Relaxed structures from a DFT study of these cases:
- W on Ga's site near the interface of amorphous Al2O3 on amorphous InGaZnO4
- W on Ga's site with added H near the interface of amorphous Al2O3 on amorphous InGaZnO4

They can include metastable forms and reference structures, such as a clean host or a free molecule. Learned potentials proposed many of the starting structures, and made any amorphous part.

A periodic cell (Al52Ga19HIn20O158WZn20, charge +2), relaxed in r2SCAN:
271
Lattice="11 0 0 0 11 0 0 0 25.6374" pbc="T T T"
O 7.574 9.473 0.234
Ga 8.305 3.741 0.308
O 0.278 9.918 0.268
In 2.588 3.941 0.503
Zn 6.951 0.245 0.668
Zn 3.561 0.513 0.686
O 5.712 7.183 0.664
In 9.411 9.079 1.048
Ga 5.712 5.3 1.056
O 8.995 5.306 1.105
In 3.592 7.504 1.078
O 5.866 3.227 1.173
In 10.96 6.142 1.162
O 1.402 7.713 1.151
O 3.861 5.368 1.361
O 9.089 2.641 1.603
Zn 10.984 2.902 1.634
O 3.334 9.822 1.65
O 3.12 2.183 1.656
O 0.441 0.985 1.764
Zn 1.462 9.627 1.853
O 0.947 4.465 2.178
O 5.819 0.26 2.357
O 8.794 10.608 2.448
Ga 5.765 2.091 2.541
O 9.626 7.543 2.552
O 6.425 5.553 2.855
Zn 8.479 5.795 2.951
Ga 10.363 0.314 3.067
O 4.322 7.691 3.082
Ga 2.832 1.998 3.436
Zn 8.816 2.884 3.48
O 0.376 9.732 3.496
In 4.262 9.871 3.532
O 1.023 6.712 3.713
O 7.136 2.081 3.8
O 4.588 2.689 3.88
Zn 4.974 4.689 3.876
Ga 1.326 4.877 3.956
Ga 10.714 7.988 3.983
In 7.37 10.887 4.079
Zn 2.861 7.108 4.184
In 6.082 7.311 4.244
O 2.927 0.388 4.288
O 9.417 4.517 4.253
O 1.654 3.015 4.372
O 10.096 1.474 4.479
O 6.028 9.364 4.479
O 3.221 5.192 4.555
O 7.96 6.865 5.023
Zn 1.559 10.164 5.026
O 2.908 8.801 5.086
Ga 5.765 2.407 5.414
O 6.261 4.2 5.462
O 8.739 10.042 5.47
Zn 0.085 2.976 5.593
O 10.685 8.155 5.797
O 6.564 0.859 5.884
O 0.856 4.913 5.895
In 8.392 4.968 5.983
O 5.095 6.826 6.08
In 2.771 4.021 6.311
In 9.748 0.56 6.428
O 4.181 2.404 6.574
In 8.684 8.221 6.59
Zn 0.362 6.554 6.743
O 0.783 10.749 6.715
Zn 2.744 0.905 6.933
In 3.804 8.216 6.876
O 9.673 2.718 6.983
Zn 5.714 5.29 7.049
O 1.494 2.513 7.125
O 4.134 10.358 7.176
O 9.484 6.28 7.359
In 6.373 10.769 7.578
O 1.746 7.672 7.656
O 7.076 8.783 7.827
Ga 0.767 9.256 7.846
O 7.386 4.583 7.854
O 4.079 4.623 7.976
O 8.438 0.447 8.078
Ga 4.436 2.598 8.482
In 8.082 2.615 8.487
O 6.123 1.866 8.577
In 0.23 3.062 8.717
O 10.113 9.033 8.681
O 4.217 8.241 8.939
O 3.313 1.136 8.992
Zn 8.692 5.593 9.013
Ga 3.84 10.178 9.044
O 1.944 9.814 9.256
O 10.927 1.187 9.553
O 9.458 3.847 9.636
Ga 4.326 5.203 9.744
In 6.285 8.205 9.675
O 5.611 10.408 9.687
Zn 2.247 7.819 9.82
In 9.393 10.878 9.877
Zn 1.647 0.583 9.993
O 1.698 3.857 9.97
O 5.892 6.122 9.978
O 4.499 3.398 10.239
O 8.339 7.101 10.237
Ga 10.005 7.943 10.307
O 0.495 6.916 10.407
Zn 6.191 1.198 10.467
O 8.113 1.484 10.514
O 3.135 6.201 10.723
Ga 2.933 2.974 11.145
O 3.293 8.877 11.448
O 9.893 9.486 11.353
In 1.115 5.223 11.529
Zn 7.136 5.824 11.465
O 2.253 1.351 11.648
In 9.161 2.79 11.702
O 6.182 8.967 11.825
Ga 4.044 7.195 11.994
O 5.3 1.19 12.122
Zn 4.72 10.34 12.066
O 10.975 3.466 12.296
O 8.085 4.495 12.341
O 2.821 4.175 12.508
O 5.714 6.667 12.703
O 10.203 0.87 12.75
Ga 0.972 1.458 12.95
Ga 10.589 9.909 13.071
O 0.738 8.4 13.313
Ga 2.54 9.206 13.3
O 8.175 7.79 13.447
H 3.806 10.398 13.397
O 0.509 5.608 13.509
W 6.539 8.252 13.541
Ga 5.954 1.95 13.621
O 3.273 7.418 13.595
O 7.816 2.157 13.7
O 1.323 10.76 13.836
O 5.819 3.768 13.889
Zn 3.993 4.394 13.921
Al 7.701 4.067 14.024
Al 0.048 4.011 14.1
O 6.438 9.956 14.252
O 1.029 2.548 14.352
Al 0.651 7.043 14.454
O 9.506 10.012 14.547
O 9.402 3.811 14.818
In 9.266 1.099 14.867
O 7.416 5.545 15.045
O 2.97 9.213 15.231
O 5.338 1.404 15.334
O 5.752 7.607 15.256
O 4.082 5.715 15.429
O 10.187 7.231 15.408
Al 3.503 7.499 15.421
Al 1.808 10.436 15.64
O 1.864 6.719 15.677
O 3.109 3.424 15.755
Al 6.19 10.898 15.751
Al 5.796 5.724 15.875
Al 9.805 8.938 15.904
O 0.646 4.261 16.041
Al 8.682 6.463 15.969
Al 1.365 2.499 16.108
Al 2.362 5.058 16.142
O 7.818 0.315 16.275
O 2.213 0.98 16.29
O 10.515 1.895 16.444
Al 4.613 2.717 16.418
O 8.234 8.198 16.391
O 0.373 9.665 16.411
Al 9.79 3.586 16.682
O 5.748 4.077 16.737
O 5.509 9.704 16.829
Al 6.571 8.225 16.987
O 8.071 2.817 17.235
O 8.927 5.165 17.169
O 3.869 7.644 17.31
O 6.599 6.389 17.404
Al 7.276 4.343 17.615
Al 7.885 1.171 17.827
O 2.685 10.167 17.764
O 4.269 1.906 17.918
O 2.477 5.203 17.887
Al 4.136 9.29 17.866
O 1.526 2.59 18.047
Al 0.928 9.579 18.134
Al 2.601 1.022 18.167
Al 2.694 6.862 18.408
O 10.307 3.52 18.505
O 6.457 0.536 18.65
O 1.343 7.936 18.585
Al 10.871 1.805 18.712
Al 1.139 4.298 18.72
O 6.779 8.505 18.749
O 10.198 9.107 18.705
O 9.309 0.844 18.8
O 0.846 0.233 18.854
O 0.112 5.742 18.958
Al 7.204 6.782 19.184
O 7.47 4.731 19.331
Al 9.448 5.045 19.267
Al 10.675 7.445 19.342
O 8.935 6.818 19.38
Al 5.09 1.507 19.491
O 4.545 9.326 19.644
Al 9.46 10.331 19.718
Al 6.367 9.964 19.822
O 3.32 0.892 19.908
O 3.455 6.727 19.986
O 1.899 4.232 20.386
O 5.944 6.379 20.368
O 0.453 1.944 20.475
O 5.98 2.794 20.46
O 7.966 10.216 20.551
Al 0.965 0.215 20.754
Al 6.148 4.613 20.803
Al 4.844 7.758 20.77
O 5.548 0.344 20.893
O 2.042 9.762 20.868
O 9.776 4.685 20.982
Al 3.741 10.461 20.967
Al 2.957 5.471 21.113
O 0.097 7.471 21.066
O 10.42 10.429 21.144
Al 1.318 2.994 21.526
O 6.204 8.771 21.478
O 4.391 4.57 21.664
Al 6.597 1.645 21.828
Al 1.656 8.178 21.807
Al 0.064 5.771 21.859
O 3.611 8.262 22.024
O 1.835 6.286 22.2
Al 7.59 9.612 22.167
O 8.262 2.332 22.264
O 7.187 4.848 22.311
Al 8.863 4.178 22.416
O 2.712 2.454 22.534
O 1.006 0.499 22.564
O 0.466 3.989 22.669
O 3.865 10.924 22.779
Al 4.158 3.368 22.94
Al 10.608 10.258 22.913
O 6.986 0.101 23.03
O 9.063 9.079 23.019
O 5.617 2.388 23.142
O 9.788 5.922 23.132
Al 2.482 0.854 23.336
O 0.775 8.881 23.306
O 5.027 6.446 23.619
Al 4.148 7.918 23.647
Al 6.583 5.764 23.71
Al 9.286 7.458 23.776
Al 5.349 10.829 23.756
Al 8.705 1.709 23.881
O 10.004 0.532 24.224
O 9.324 3.525 24.22
O 7.585 7.165 24.202
O 5.362 9.126 24.268
Al 0.107 3.944 24.353
O 4.079 3.485 24.707
O 2.838 8.059 24.789
O 2.155 0.523 24.994
Al 5.723 2.637 25.026
Al 1.054 8.403 25.031
O 6.712 4.613 25.1
O 5.202 0.807 25.248
O 7.505 1.947 25.191
O 1.016 5.155 25.23
O 10.278 7.663 25.245
Al 6.562 8.219 25.206
O 0.608 2.584 25.361
Al 0.453 0.75 25.523

A periodic cell (Al52Ga19HIn20O158WZn20, charge +4), relaxed in r2SCAN:
271
Lattice="11 0 0 0 11 0 0 0 25.6374" pbc="T T T"
O 7.551 9.474 0.24
Ga 8.305 3.736 0.294
O 0.268 9.921 0.26
In 2.587 3.938 0.512
Zn 6.951 0.252 0.681
Zn 3.554 0.516 0.686
O 5.681 7.181 0.656
Ga 5.712 5.3 1.045
In 9.396 9.09 1.028
O 8.982 5.309 1.084
In 10.944 6.143 1.135
In 3.574 7.491 1.097
O 5.862 3.235 1.17
O 1.394 7.715 1.169
O 3.862 5.349 1.414
O 9.095 2.646 1.597
Zn 10.989 2.916 1.627
O 3.131 2.172 1.689
O 3.304 9.866 1.712
O 0.442 0.993 1.757
Zn 1.435 9.639 1.842
O 0.937 4.489 2.182
O 5.795 0.268 2.387
O 8.759 10.629 2.429
Ga 5.723 2.105 2.533
O 9.61 7.556 2.535
O 6.413 5.58 2.85
Zn 8.458 5.815 2.913
Ga 10.326 0.347 3.035
O 4.295 7.713 3.107
Ga 2.829 2.004 3.466
Zn 8.795 2.913 3.46
O 0.345 9.761 3.486
In 4.239 9.901 3.571
O 7.108 2.116 3.791
Zn 4.916 4.723 3.802
O 0.994 6.736 3.777
O 4.575 2.723 3.894
Ga 1.315 4.896 3.954
Ga 10.681 8.021 3.962
In 7.333 10.91 4.065
O 9.391 4.546 4.24
Zn 2.825 7.152 4.207
In 6.049 7.33 4.252
O 1.653 3.039 4.375
O 2.938 0.455 4.465
O 10.078 1.505 4.456
O 5.991 9.392 4.54
O 3.207 5.235 4.579
O 7.942 6.915 4.991
Zn 1.507 10.165 5.008
O 2.9 8.842 5.125
Ga 5.803 2.46 5.389
O 8.712 10.058 5.434
O 6.24 4.266 5.453
Zn 0.087 2.976 5.588
O 10.674 8.216 5.79
O 6.632 0.937 5.918
O 0.84 4.896 5.901
In 8.326 5.014 5.93
O 5.137 6.861 6.16
In 2.774 4.036 6.304
In 9.715 0.575 6.379
In 8.653 8.251 6.537
O 4.228 2.44 6.586
Zn 0.315 6.558 6.623
Zn 2.833 0.917 6.747
O 0.744 10.781 6.698
In 3.845 8.256 6.89
O 9.731 2.676 7.018
O 1.551 2.494 7.117
Zn 5.685 5.262 7.083
O 4.211 10.359 7.216
O 9.454 6.32 7.302
O 1.73 7.675 7.559
In 6.383 10.828 7.595
O 7.404 4.568 7.846
O 7.066 8.837 7.802
Ga 0.731 9.282 7.775
O 4.04 4.634 8.021
O 8.448 0.454 8.08
Ga 4.403 2.597 8.496
In 8.099 2.614 8.464
O 6.111 1.88 8.619
In 0.282 3.001 8.705
O 10.105 9.039 8.677
Zn 8.796 5.549 8.942
O 3.304 1.116 9.005
O 4.2 8.271 9.056
Ga 3.833 10.215 9.063
O 1.928 9.735 9.235
Zn 2.028 7.625 9.509
O 9.504 3.826 9.627
In 6.329 8.098 9.563
O 10.957 1.202 9.704
Ga 4.244 5.205 9.798
O 5.601 10.412 9.83
In 9.409 10.876 9.855
Zn 1.676 0.502 10.046
O 1.722 3.904 9.963
O 5.847 6.069 9.992
O 8.3 7.064 10.17
O 4.48 3.399 10.277
O 0.389 6.843 10.342
Ga 9.948 7.942 10.269
Zn 6.18 1.328 10.504
O 8.113 1.465 10.523
O 3.083 6.391 10.685
Ga 2.901 2.998 11.181
Zn 7.212 5.617 11.282
O 9.838 9.455 11.356
In 1.049 5.205 11.522
Ga 3.951 7.711 11.609
O 2.285 1.362 11.677
In 9.231 2.728 11.676
O 3.206 9.459 11.68
O 5.73 8.511 11.759
Zn 4.927 10.391 11.848
O 5.303 1.181 12.197
O 0.034 3.396 12.3
O 8.146 4.416 12.322
O 2.846 4.296 12.474
O 10.23 0.826 12.778
O 5.87 6.136 12.798
Ga 0.993 1.447 12.964
Ga 10.562 9.899 13.054
O 7.95 7.802 13.35
O 0.743 8.35 13.284
O 3.816 7.622 13.446
Ga 2.424 9.224 13.362
O 0.358 5.601 13.452
W 6.253 7.73 13.499
Zn 4.253 4.71 13.617
Ga 5.98 1.928 13.695
O 7.838 2.096 13.72
O 1.357 10.743 13.87
O 5.876 3.732 13.951
Al 7.731 4.047 14.02
H 7.38 10.003 13.966
Al 0.051 3.987 14.117
O 6.416 9.95 14.133
O 1.04 2.529 14.364
Al 0.567 6.996 14.429
O 9.435 9.96 14.51
O 9.398 3.778 14.823
In 9.307 1.103 14.898
O 7.402 5.569 15.041
O 3.081 9.266 15.114
O 5.714 7.608 15.308
O 5.316 1.353 15.357
O 4.151 5.702 15.366
O 1.972 6.718 15.415
O 10.166 7.213 15.437
Al 3.616 7.515 15.364
Al 1.892 10.422 15.743
O 3.098 3.42 15.805
Al 6.175 10.854 15.751
Al 9.789 8.932 15.916
O 0.651 4.297 15.982
Al 5.81 5.626 15.977
Al 8.653 6.448 16.024
Al 1.416 2.528 16.11
Al 2.41 5.059 16.056
O 7.818 0.243 16.25
O 2.251 1.004 16.293
O 10.545 1.89 16.446
Al 4.581 2.691 16.425
O 8.221 8.194 16.393
O 0.383 9.644 16.373
Al 9.793 3.563 16.687
O 5.761 4.022 16.803
O 5.5 9.665 16.822
Al 6.592 8.224 17.045
O 8.086 2.736 17.22
O 8.887 5.112 17.17
O 3.836 7.645 17.262
O 6.589 6.401 17.422
O 2.665 10.127 17.644
Al 7.298 4.222 17.682
Al 7.887 1.096 17.822
O 2.45 5.242 17.808
O 4.27 1.881 17.93
Al 4.128 9.273 17.877
O 1.527 2.601 18.043
Al 0.899 9.565 18.124
Al 2.599 1.029 18.173
Al 2.694 6.861 18.403
O 10.301 3.506 18.496
O 6.452 0.493 18.641
O 1.335 7.927 18.557
Al 10.877 1.794 18.71
Al 1.155 4.307 18.695
O 10.182 9.092 18.678
O 0.874 0.223 18.825
O 9.325 0.803 18.779
O 6.795 8.494 18.783
O 0.107 5.731 18.929
Al 7.205 6.755 19.21
Al 9.458 5.025 19.284
Al 10.672 7.427 19.334
O 7.479 4.701 19.358
O 8.936 6.796 19.363
Al 5.088 1.477 19.498
O 4.534 9.304 19.633
Al 9.452 10.305 19.727
O 3.313 0.845 19.895
Al 6.364 9.947 19.851
O 3.459 6.715 19.972
O 1.908 4.232 20.358
O 5.94 6.356 20.377
O 0.462 1.927 20.462
O 5.975 2.771 20.457
O 7.965 10.222 20.569
Al 0.976 0.2 20.749
Al 6.134 4.588 20.825
Al 4.846 7.738 20.783
O 2.036 9.737 20.847
O 5.539 0.324 20.894
O 9.786 4.673 20.989
Al 3.735 10.427 20.985
Al 2.958 5.464 21.11
O 0.096 7.455 21.052
O 10.434 10.404 21.13
Al 1.322 2.994 21.508
O 6.203 8.763 21.471
O 4.385 4.557 21.664
Al 6.593 1.631 21.837
Al 1.648 8.169 21.804
Al 0.068 5.765 21.871
O 3.611 8.271 22.019
O 1.841 6.288 22.193
Al 7.584 9.607 22.184
O 8.256 2.326 22.264
O 7.184 4.841 22.314
Al 8.857 4.17 22.419
O 2.709 2.444 22.519
O 1.009 0.481 22.555
O 0.49 3.995 22.661
O 3.861 10.918 22.784
Al 4.147 3.36 22.946
Al 10.61 10.25 22.907
O 6.975 0.097 23.037
O 9.064 9.076 23.021
O 5.607 2.38 23.145
O 9.787 5.917 23.134
Al 2.477 0.851 23.334
O 0.775 8.87 23.301
O 5.02 6.448 23.598
Al 6.576 5.766 23.705
Al 4.138 7.919 23.652
Al 9.279 7.453 23.777
Al 5.34 10.831 23.769
Al 8.707 1.707 23.88
O 10.008 0.533 24.218
O 9.334 3.52 24.211
O 7.576 7.167 24.204
Al 0.118 3.945 24.344
O 5.353 9.125 24.267
O 4.07 3.482 24.713
O 2.836 8.06 24.806
O 2.154 0.522 24.993
Al 5.722 2.639 25.025
Al 1.05 8.403 25.029
O 6.703 4.613 25.093
O 7.506 1.952 25.191
O 1.024 5.158 25.226
O 10.276 7.663 25.243
Al 6.547 8.218 25.207
O 5.202 0.808 25.265
O 0.623 2.591 25.361
Al 0.451 0.756 25.514

A periodic cell (Al52Ga19HIn20O158WZn20, charge +4), relaxed in r2SCAN:
271
Lattice="11 0 0 0 11 0 0 0 25.6374" pbc="T T T"
O 7.562 9.477 0.236
Ga 8.312 3.728 0.298
O 0.269 9.917 0.265
In 2.595 3.932 0.518
O 5.684 7.182 0.648
Zn 6.961 0.25 0.698
Zn 3.558 0.507 0.683
Ga 5.72 5.301 1.037
In 9.401 9.086 1.03
O 8.996 5.299 1.079
In 10.955 6.14 1.132
In 3.578 7.492 1.101
O 5.867 3.232 1.17
O 1.399 7.715 1.164
O 3.872 5.345 1.421
O 9.097 2.638 1.606
Zn 10.989 2.907 1.635
O 3.131 2.162 1.692
O 3.293 9.871 1.723
O 0.44 0.984 1.766
Zn 1.428 9.632 1.857
O 0.943 4.481 2.174
O 5.785 0.261 2.388
O 8.75 10.624 2.437
Ga 5.7 2.097 2.527
O 9.598 7.546 2.525
O 6.419 5.585 2.84
Zn 8.46 5.802 2.902
Ga 10.319 0.342 3.044
O 4.297 7.72 3.101
Ga 2.806 2 3.469
Zn 8.783 2.905 3.466
O 0.327 9.75 3.491
In 4.219 9.906 3.585
O 0.991 6.734 3.742
O 7.093 2.114 3.781
Zn 4.904 4.728 3.778
O 4.557 2.721 3.887
Ga 1.301 4.9 3.949
Ga 10.663 7.999 3.959
In 7.328 10.916 4.076
O 9.392 4.538 4.241
Zn 2.824 7.141 4.192
In 6.06 7.342 4.229
O 1.629 3.044 4.37
O 2.894 0.455 4.484
O 10.065 1.49 4.471
O 3.194 5.228 4.563
O 5.977 9.403 4.551
O 7.941 6.924 4.997
Zn 1.462 10.126 5.042
O 2.877 8.832 5.109
Ga 5.793 2.471 5.374
O 6.245 4.271 5.421
O 8.684 10.068 5.474
Zn 0.06 2.992 5.577
O 10.653 8.2 5.775
O 6.623 0.956 5.919
O 0.828 4.923 5.902
In 8.327 5.024 5.929
O 5.113 6.863 6.102
In 2.751 4.048 6.299
In 9.719 0.571 6.41
O 4.213 2.459 6.566
In 8.644 8.252 6.56
Zn 2.821 0.93 6.691
Zn 0.321 6.586 6.667
O 0.741 10.762 6.743
In 3.837 8.258 6.864
O 9.7 2.693 7.006
Zn 5.665 5.281 7.028
O 1.521 2.506 7.103
O 4.189 10.38 7.179
O 9.443 6.319 7.317
O 1.717 7.704 7.622
In 6.371 10.813 7.569
O 7.357 4.578 7.833
O 7.061 8.837 7.849
Ga 0.751 9.301 7.878
O 4.04 4.655 7.993
O 8.421 0.466 8.093
In 8.058 2.618 8.441
Ga 4.387 2.592 8.47
O 6.087 1.865 8.618
In 0.24 3.032 8.683
O 10.1 9.057 8.707
Zn 8.707 5.572 8.941
O 3.272 1.132 8.968
O 4.176 8.275 8.971
Ga 3.808 10.231 9.025
O 1.941 9.766 9.346
O 9.446 3.846 9.602
Zn 2.172 7.681 9.601
In 6.267 8.2 9.648
O 10.892 1.213 9.65
Ga 4.27 5.202 9.759
O 5.542 10.415 9.809
In 9.351 10.886 9.883
Zn 1.627 0.594 9.987
O 1.665 3.89 9.972
O 5.812 6.153 10.053
O 4.46 3.393 10.243
O 8.29 7.055 10.185
Ga 9.941 7.924 10.263
O 0.448 6.925 10.413
Zn 6.143 1.35 10.514
O 8.083 1.496 10.556
O 3.089 6.292 10.7
Ga 2.875 2.995 11.152
Zn 7.164 5.734 11.348
O 9.676 9.419 11.354
In 1.056 5.235 11.547
O 2.277 1.346 11.645
In 9.181 2.85 11.614
O 3.552 9.06 11.846
Zn 4.954 10.361 11.846
O 6.411 8.987 11.913
Ga 3.943 7.176 12.055
O 5.281 1.174 12.21
O 10.931 3.51 12.302
O 8.057 4.486 12.345
O 2.836 4.245 12.478
O 5.671 6.66 12.721
O 10.351 0.7 12.839
Ga 1.119 1.276 13.056
Ga 10.342 9.795 13.05
Ga 2.412 9.109 13.349
O 0.624 8.444 13.365
O 0.495 5.612 13.544
O 8.177 7.695 13.526
W 6.529 8.098 13.531
O 3.035 7.251 13.598
Ga 5.98 1.933 13.694
O 7.84 2.119 13.719
O 5.825 3.749 13.915
Zn 3.969 4.322 13.947
O 1.742 10.758 13.933
Al 7.714 4.048 14.039
Al 0.048 3.988 14.095
O 1.035 2.517 14.332
O 5.893 9.962 14.302
Al 0.651 7.029 14.506
H 4.946 9.737 14.572
O 9.446 9.967 14.63
O 9.407 3.784 14.829
In 9.32 1.096 14.882
O 7.416 5.539 15.051
O 3.327 9.237 15.089
O 5.738 7.604 15.252
O 5.335 1.418 15.405
O 4.11 5.705 15.425
Al 3.549 7.45 15.436
O 10.208 7.218 15.483
O 3.124 3.447 15.737
O 1.878 6.769 15.746
Al 2.089 10.411 15.738
Al 5.813 5.69 15.917
Al 6.177 10.953 15.918
O 0.664 4.256 16.016
Al 8.681 6.459 15.998
Al 9.87 8.928 16.012
Al 1.385 2.496 16.1
Al 2.353 5.07 16.156
O 7.837 0.303 16.272
O 2.309 1.026 16.308
O 0.535 9.617 16.325
O 8.24 8.2 16.398
O 10.553 1.886 16.451
Al 4.605 2.743 16.46
Al 9.806 3.577 16.692
O 5.767 4.071 16.774
O 5.537 9.669 16.896
Al 6.615 8.213 17.053
O 8.095 2.793 17.241
O 8.929 5.145 17.175
O 3.885 7.617 17.322
O 6.613 6.395 17.413
Al 7.301 4.308 17.648
O 2.745 10.133 17.622
Al 7.921 1.157 17.844
O 2.501 5.183 17.894
Al 4.169 9.238 17.927
O 4.287 1.941 17.957
O 1.546 2.596 18.043
Al 0.969 9.566 18.081
Al 2.634 1.049 18.179
Al 2.71 6.837 18.432
O 10.326 3.507 18.506
O 6.467 0.523 18.618
O 1.383 7.95 18.602
O 10.202 9.096 18.566
Al 10.904 1.788 18.699
Al 1.158 4.287 18.735
O 0.917 0.211 18.806
O 9.356 0.806 18.779
O 6.812 8.485 18.796
O 0.134 5.74 18.914
Al 7.23 6.754 19.223
O 7.493 4.733 19.347
Al 9.475 5.042 19.267
Al 10.705 7.434 19.318
O 8.965 6.819 19.369
Al 5.117 1.496 19.507
O 4.559 9.3 19.67
Al 9.48 10.283 19.686
O 3.351 0.845 19.892
Al 6.387 9.94 19.858
O 3.471 6.709 20.008
O 0.485 1.911 20.45
O 1.899 4.224 20.397
O 5.96 6.362 20.394
O 6.008 2.782 20.465
O 7.998 10.211 20.549
Al 1 0.185 20.733
Al 6.154 4.596 20.831
Al 4.864 7.732 20.814
O 5.58 0.332 20.889
O 2.073 9.742 20.855
O 9.801 4.685 20.974
O 0.123 7.46 21.04
Al 3.764 10.434 20.991
Al 2.966 5.453 21.134
O 10.469 10.361 21.091
Al 1.314 2.972 21.53
O 6.227 8.77 21.485
O 4.399 4.547 21.672
Al 6.62 1.641 21.843
Al 1.673 8.167 21.805
Al 0.078 5.768 21.863
O 3.624 8.268 22.039
O 1.844 6.28 22.211
Al 7.612 9.615 22.177
O 8.282 2.329 22.265
O 7.207 4.839 22.317
Al 8.889 4.177 22.419
O 1.015 0.483 22.538
O 2.713 2.441 22.533
O 0.461 3.97 22.667
O 3.884 10.928 22.782
Al 10.627 10.244 22.888
O 7.002 0.101 23.035
Al 4.157 3.351 22.952
O 9.087 9.076 23.011
O 5.621 2.374 23.149
O 9.795 5.92 23.123
Al 2.483 0.839 23.332
O 0.794 8.873 23.299
O 5.04 6.451 23.59
Al 6.595 5.765 23.706
Al 4.153 7.918 23.666
Al 9.292 7.453 23.774
Al 5.363 10.835 23.77
Al 8.72 1.704 23.883
O 10.024 0.529 24.207
O 9.34 3.519 24.225
O 7.591 7.169 24.206
O 5.365 9.13 24.27
Al 0.124 3.933 24.356
O 4.08 3.477 24.718
O 2.847 8.061 24.813
O 2.156 0.506 24.989
Al 5.731 2.635 25.03
Al 1.059 8.405 25.03
O 6.712 4.612 25.095
O 7.516 1.947 25.194
O 1.036 5.15 25.223
O 10.288 7.661 25.238
Al 6.559 8.219 25.205
O 5.211 0.806 25.269
O 0.63 2.58 25.371
Al 0.456 0.747 25.518
